Relaxed structures: P63/mmc Lu(0001) on P21/c La2SiO5(10-1)

14 cells of Lu(0001) on 2 of La2SiO5(10-1), with [10-10] along [111]; the film is strained by +1.0% and −3.2% in the plane and +0.7% along its normal. The learned potential PET-MAD placed the film on the substrate, for up to three pairs of terminations. DFT then relaxed up to 6 Å on each side of the interface, with the rest of the substrate held and the rest of the film rigid, and the same atoms of each slab alone.

The interface (La48Lu70O120Si24), relaxed in r2SCAN+rVV10:
262
Lattice="7.5015 9.6815 0 -7.5015 9.6815 0 0 0 44.8" pbc="T T F"
O 0.63 5.784 6.967
O 0.63 15.466 6.967
O -3.568 12.009 7.242
O 3.933 12.009 7.242
O -4.736 9.475 7.394
O 2.765 9.475 7.394
O -1.836 4.455 7.52
O -1.836 14.136 7.52
O -0.925 9.468 7.622
O 6.577 9.468 7.622
La 2.704 4.431 7.808
La 2.704 14.112 7.808
La 0.912 8.067 7.888
La 0.912 17.749 7.888
Si -0.514 5.23 8.008
Si -0.514 14.911 8.008
Si -4.394 10.903 8.102
Si 3.107 10.903 8.102
La -1.313 2.09 8.284
La -2.766 8.185 8.302
La 4.736 8.185 8.302
La -1.313 11.771 8.284
O -4.616 6.65 8.589
O 2.886 6.65 8.589
O -5.667 11.678 8.703
O 1.835 11.678 8.703
O 0.354 4.16 8.914
O -0.928 6.587 8.86
O 0.355 13.841 8.914
O -0.928 16.269 8.86
O -3.24 10.451 9.22
O 4.261 10.451 9.22
O 3.221 4.271 10.089
O 3.221 13.953 10.089
O -0.315 0.875 10.389
O 0.989 8.155 10.388
O -0.315 10.556 10.389
O 0.989 17.836 10.388
O -1.887 2.994 10.556
O -2.798 7.979 10.645
O 4.704 7.979 10.645
O -1.887 12.675 10.556
La 1.105 2.954 10.9
La 1.105 12.635 10.9
La -4.694 6.578 11.032
La 2.807 6.578 11.032
Si -3.17 13.412 11.181
Si 4.332 13.412 11.181
Si -6.937 9.488 11.253
Si 0.565 9.488 11.253
La -0.928 6.623 11.391
La -0.928 16.304 11.391
La -2.6 10.259 11.524
La 4.902 10.259 11.524
O 0.968 5.253 11.799
O 0.968 14.934 11.799
O -5.661 10.227 11.884
O 1.84 10.227 11.884
O -2.757 5.077 12.013
O -2.757 14.759 12.013
O -4.032 12.355 12.083
O 3.47 12.355 12.083
O -0.531 8.917 12.342
O -0.531 18.598 12.342
O 0.531 2.815 13.279
O 0.531 12.496 13.279
O -3.47 9.059 13.539
O 4.032 9.059 13.539
O -4.744 6.654 13.608
O 2.757 6.654 13.608
O -1.856 11.175 13.744
O 5.646 11.175 13.744
O -0.948 6.493 13.826
O -0.948 16.174 13.826
La -4.905 11.18 14.113
La 2.596 11.18 14.113
La 0.935 5.102 14.227
La 0.935 14.784 14.227
Si -0.585 2.261 14.36
Si -4.335 8.004 14.446
Si 3.166 8.004 14.446
Si -0.585 11.942 14.36
La -2.816 5.163 14.579
La -2.816 14.844 14.579
La -1.155 8.767 14.693
La 6.347 8.767 14.693
O 2.802 3.772 14.98
O 2.802 13.454 14.98
O -5.607 8.772 15.062
O 1.895 8.772 15.062
O -0.994 3.611 15.198
O -0.994 13.292 15.198
O 0.281 1.207 15.268
O 0.281 10.888 15.268
O -3.22 7.45 15.527
O 4.281 7.45 15.527
O -4.281 11.03 16.464
O 3.22 11.03 16.464
O -0.281 7.592 16.723
O -0.281 17.274 16.723
O 0.994 5.188 16.793
O 0.994 14.87 16.793
O -1.895 9.708 16.928
O 5.607 9.708 16.928
O -2.802 5.026 17.01
O -2.802 14.708 17.01
La -6.347 9.714 17.298
La 1.155 9.714 17.298
La 2.816 3.636 17.411
La 2.816 13.317 17.411
Si -3.166 10.476 17.544
Si 4.335 10.476 17.544
Si 0.585 6.538 17.631
Si 0.585 16.219 17.631
La -0.935 3.696 17.764
La -0.935 13.378 17.764
La -2.596 7.3 17.877
La 4.905 7.3 17.877
O 0.948 2.306 18.165
O -5.646 7.306 18.247
O 1.856 7.306 18.247
O 0.948 11.987 18.165
O -2.757 11.826 18.382
O 4.744 11.826 18.382
O -4.032 9.422 18.452
O 3.47 9.422 18.452
O -0.531 5.984 18.711
O -0.531 15.665 18.711
O -6.971 9.563 19.648
O 0.531 9.563 19.648
O -3.554 6.149 19.907
O 4.073 6.112 19.94
O 2.752 3.743 20.008
O 2.713 13.389 19.965
O -1.801 8.148 20.075
O 5.62 8.27 20.105
O -0.975 3.591 20.201
O -0.968 13.262 20.229
La -4.974 8.242 20.51
La 2.632 8.272 20.513
La 0.897 2.193 20.611
La 0.879 11.839 20.637
Si -0.584 8.985 20.689
Si 6.901 9.025 20.719
Si 3.178 5.082 20.846
Si 3.084 14.755 20.788
La 4.664 11.905 20.898
La -2.869 11.901 20.967
La -1.144 15.507 21.043
La -1.211 5.87 21.102
O 1.903 5.89 21.412
O -1.102 10.331 21.444
O 2.744 10.534 21.371
O -4.781 10.551 21.397
O 1.78 15.469 21.401
O 6.529 10.369 21.57
O 0.276 17.634 21.582
O 0.262 8.059 21.753
O -3.287 4.558 21.87
O -3.255 14.221 21.984
O -4.582 8.124 22.917
O 3.416 8.067 22.86
O -0.389 4.768 23.129
O 0.911 2.406 23.242
O -2.067 7.182 23.225
O 4.745 11.764 23.202
O -1.646 16.571 23.237
O 0.621 11.549 23.315
O -2.781 11.605 23.324
O -0.046 14.108 23.396
La 1.398 6.72 23.706
La 0.898 16.457 23.68
La 2.837 10.427 23.821
La -4.798 10.47 23.831
Si -3.449 7.548 23.949
Si 4.563 7.559 23.929
La -1.025 9.734 23.893
Si 0.423 3.723 24.081
La -2.802 4.234 24.185
La 6.524 10.55 24.208
Si 0.709 12.915 24.214
La -2.453 13.774 24.312
O 1.133 8.861 24.629
O 2.297 13.032 24.614
O -4.198 6.314 24.735
O 1.628 4.544 24.787
O 3.831 6.395 24.834
O 0.629 18.525 24.775
O -3.187 8.854 24.925
O 4.816 8.893 24.883
O -0.655 3.153 25.189
O -0.099 12.776 25.654
Lu 1.369 8.745 26.748
Lu 2.501 12.443 26.798
Lu 0.342 17.889 26.806
Lu 1.416 5.009 26.917
Lu -4.48 6.017 26.919
Lu 4.374 6.538 26.953
Lu -3.526 9.463 27.003
Lu 4.651 9.925 27.101
Lu -1.671 3.42 27.211
Lu -0.711 11.242 27.154
Lu -0.277 14.481 27.242
Lu -1.249 6.955 27.367
Lu 1.141 1.609 27.459
Lu -3.445 12.846 27.601
Lu -5.147 7.956 29.607
Lu 1.419 10.657 29.666
Lu -1.776 9.235 29.844
Lu 7.026 9.966 29.775
Lu 1.832 14.153 29.773
Lu 0.279 3.699 29.854
Lu 0.806 7.129 29.863
Lu 3.902 8.472 29.887
Lu -0.869 16.251 29.919
Lu 3.46 5.073 29.961
Lu -2.486 5.731 29.969
Lu 4.446 11.978 29.98
Lu -1.289 12.746 30.009
Lu -4.524 11.245 30.078
Lu 0.925 1.817 32.633
Lu -1.754 3.892 32.633
Lu 1.461 5.275 32.633
Lu -4.433 5.967 32.633
Lu 4.676 6.658 32.633
Lu -1.218 7.35 32.633
Lu 1.997 8.733 32.633
Lu -3.897 9.424 32.633
Lu 5.212 10.116 32.633
Lu -0.682 10.807 32.633
Lu 2.533 12.19 32.633
Lu -3.362 12.882 32.633
Lu -0.147 14.265 32.633
Lu 0.389 17.723 32.633
Lu 0.246 3.7 35.369
Lu 3.461 5.083 35.369
Lu -2.433 5.774 35.369
Lu 0.782 7.157 35.369
Lu -5.112 7.849 35.369
Lu 3.997 8.54 35.369
Lu -1.897 9.232 35.369
Lu 7.212 9.924 35.369
Lu 1.318 10.615 35.369
Lu -4.576 11.307 35.369
Lu 4.533 11.998 35.369
Lu -1.361 12.69 35.369
Lu 1.854 14.073 35.369
Lu -0.825 16.147 35.369
Lu 0.931 1.801 38.02
Lu -1.748 3.876 38.02
Lu 1.467 5.259 38.02
Lu -4.427 5.95 38.02
Lu 4.682 6.642 38.02
Lu -1.212 7.333 38.02
Lu 2.003 8.716 38.02
Lu -3.891 9.408 38.02
Lu 5.218 10.1 38.02
Lu -0.676 10.791 38.02
Lu 2.539 12.174 38.02
Lu -3.355 12.866 38.02
Lu -0.14 14.249 38.02
Lu 0.395 17.706 38.02

The strained slab of P63/mmc Lu(0001) alone (Lu70), relaxed in r2SCAN+rVV10:
70
Lattice="7.5015 9.6815 0 -7.5015 9.6815 0 0 0 24" pbc="T T F"
Lu 0.735 1.859 6.502
Lu -1.944 3.934 6.493
Lu 1.271 5.318 6.489
Lu -4.623 6.008 6.501
Lu 4.486 6.7 6.494
Lu -1.408 7.391 6.497
Lu 1.807 8.775 6.5
Lu -4.087 9.467 6.49
Lu 5.023 10.157 6.494
Lu -0.871 10.85 6.493
Lu 2.342 12.232 6.497
Lu -3.551 12.923 6.502
Lu -0.336 14.307 6.493
Lu 0.199 17.765 6.495
Lu 0.059 3.753 9.23
Lu 3.273 5.136 9.23
Lu -2.621 5.827 9.233
Lu 0.594 7.21 9.232
Lu -5.299 7.902 9.23
Lu 3.81 8.593 9.232
Lu -2.084 9.285 9.229
Lu 7.024 9.976 9.233
Lu 1.13 10.667 9.232
Lu -4.763 11.359 9.233
Lu 4.346 12.051 9.229
Lu -1.548 12.742 9.232
Lu 1.666 14.125 9.232
Lu -1.013 16.2 9.23
Lu 0.742 1.872 12.002
Lu -1.937 3.947 12.002
Lu 1.278 5.33 12.002
Lu -4.616 6.021 12.002
Lu 4.493 6.713 12.002
Lu -1.402 7.404 12.002
Lu 1.813 8.788 12.002
Lu -4.081 9.479 12.002
Lu 5.028 10.171 12.002
Lu -0.866 10.862 12.002
Lu 2.349 12.245 12.002
Lu -3.545 12.937 12.002
Lu -0.33 14.32 12.002
Lu 0.206 17.778 12.002
Lu 0.063 3.755 14.738
Lu 3.278 5.138 14.738
Lu -2.616 5.829 14.738
Lu 0.599 7.212 14.738
Lu -5.295 7.904 14.738
Lu 3.814 8.595 14.738
Lu -2.08 9.287 14.738
Lu 7.029 9.979 14.738
Lu 1.135 10.67 14.738
Lu -4.759 11.362 14.738
Lu 4.35 12.053 14.738
Lu -1.544 12.745 14.738
Lu 1.671 14.128 14.738
Lu -1.008 16.202 14.738
Lu 0.748 1.856 17.389
Lu -1.931 3.931 17.389
Lu 1.284 5.314 17.389
Lu -4.61 6.005 17.389
Lu 4.499 6.697 17.389
Lu -1.395 7.388 17.389
Lu 1.82 8.771 17.389
Lu -4.074 9.463 17.389
Lu 5.035 10.154 17.389
Lu -0.859 10.846 17.389
Lu 2.355 12.229 17.389
Lu -3.538 12.921 17.389
Lu -0.324 14.304 17.389
Lu 0.212 17.761 17.389
